Relaxed structures: Zn0.375Cd0.625Se/Zn0.5625Mg0.4375Se on InP(001)

Each layer is strained to the substrate's lattice, and an alloy is one quasirandom cell.

A superlattice of the two layers (Cd15Mg11Se48Zn22), relaxed in r2SCAN:
96
Lattice="8.3226 0 0 0 8.3226 0 0 0 34.8982" pbc="T T T"
Zn 0.027 0.07 0.823
Cd 4.159 0.058 0.835
Cd 0.018 4.11 0.822
Cd 4.153 4.097 0.833
Se 1.971 0.125 2.313
Se 6.373 0.137 2.283
Se 6.249 4.04 2.422
Se 2.083 4.043 2.45
Zn 6.289 2.045 3.839
Cd 2.04 6.287 3.816
Cd 6.295 6.292 3.787
Zn 2.045 2.042 3.854
Se 4.171 1.95 5.149
Se 0.001 2.075 5.279
Se 4.175 6.342 5.327
Se 8.32 6.237 5.453
Zn 0.004 0.033 6.702
Zn 4.17 0.03 6.69
Zn 0.001 4.118 6.71
Cd 4.167 4.095 6.705
Se 2.087 0.012 8.029
Se 6.246 0.012 8.033
Se 1.965 4.156 8.165
Se 6.364 4.156 8.169
Cd 2.032 2.033 9.708
Cd 6.292 2.033 9.708
Cd 2.035 6.295 9.716
Cd 6.29 6.295 9.717
Se 4.162 2.075 11.228
Se 4.162 6.243 11.279
Se 8.321 1.957 11.371
Se 0 6.37 11.42
Cd 8.316 4.14 12.845
Cd 4.165 0.025 12.869
Zn 8.319 0.032 12.874
Cd 4.165 4.131 12.853
Se 1.967 0.107 14.337
Se 6.355 0.101 14.35
Se 2.077 4.052 14.448
Se 6.242 4.06 14.465
Cd 2.044 6.277 15.848
Zn 2.046 2.046 15.854
Zn 6.274 2.047 15.861
Cd 6.278 6.279 15.883
Se 4.157 2.001 17.17
Se 0.003 2.077 17.273
Se 4.145 6.295 17.417
Se 0.018 6.229 17.51
Zn 0.015 0.057 18.716
Zn 4.144 0.061 18.682
Zn 0.014 4.089 18.747
Mg 4.151 4.083 18.688
Se 6.232 0.03 20.016
Se 2.087 0.085 20.067
Se 6.282 4.129 20.11
Se 2.038 4.08 20.154
Zn 2.061 2.047 21.545
Mg 2.069 6.278 21.514
Mg 6.246 6.278 21.508
Mg 6.243 2.04 21.559
Se 0.061 2.023 22.966
Se 4.085 2.028 22.953
Se 4.157 6.297 22.992
Se 8.319 6.302 23.002
Zn 0.024 0.019 24.379
Zn 4.129 0.021 24.377
Mg 0.02 4.148 24.398
Mg 4.131 4.147 24.398
Se 6.243 0.066 25.702
Se 6.237 4.109 25.825
Se 2.07 8.319 25.777
Se 2.075 4.165 25.895
Zn 2.067 2.047 27.173
Zn 6.25 2.048 27.16
Zn 2.063 6.276 27.188
Mg 6.242 6.284 27.173
Se 4.159 2.02 28.499
Se 8.319 2.069 28.533
Se 0.057 6.251 28.595
Se 4.093 6.302 28.564
Zn 0.024 0.02 29.915
Zn 4.134 0.023 29.917
Zn 0.024 4.14 29.909
Mg 4.133 4.142 29.941
Se 6.245 8.307 31.225
Se 2.075 0.05 31.3
Se 6.315 4.18 31.295
Se 1.999 4.11 31.375
Zn 2.045 2.052 32.725
Mg 6.285 2.057 32.699
Mg 2.04 6.267 32.785
Mg 6.285 6.27 32.77
Se 4.115 2.081 34.041
Se 0.057 1.971 34.17
Se 4.166 6.235 34.19
Se 0 6.365 34.325
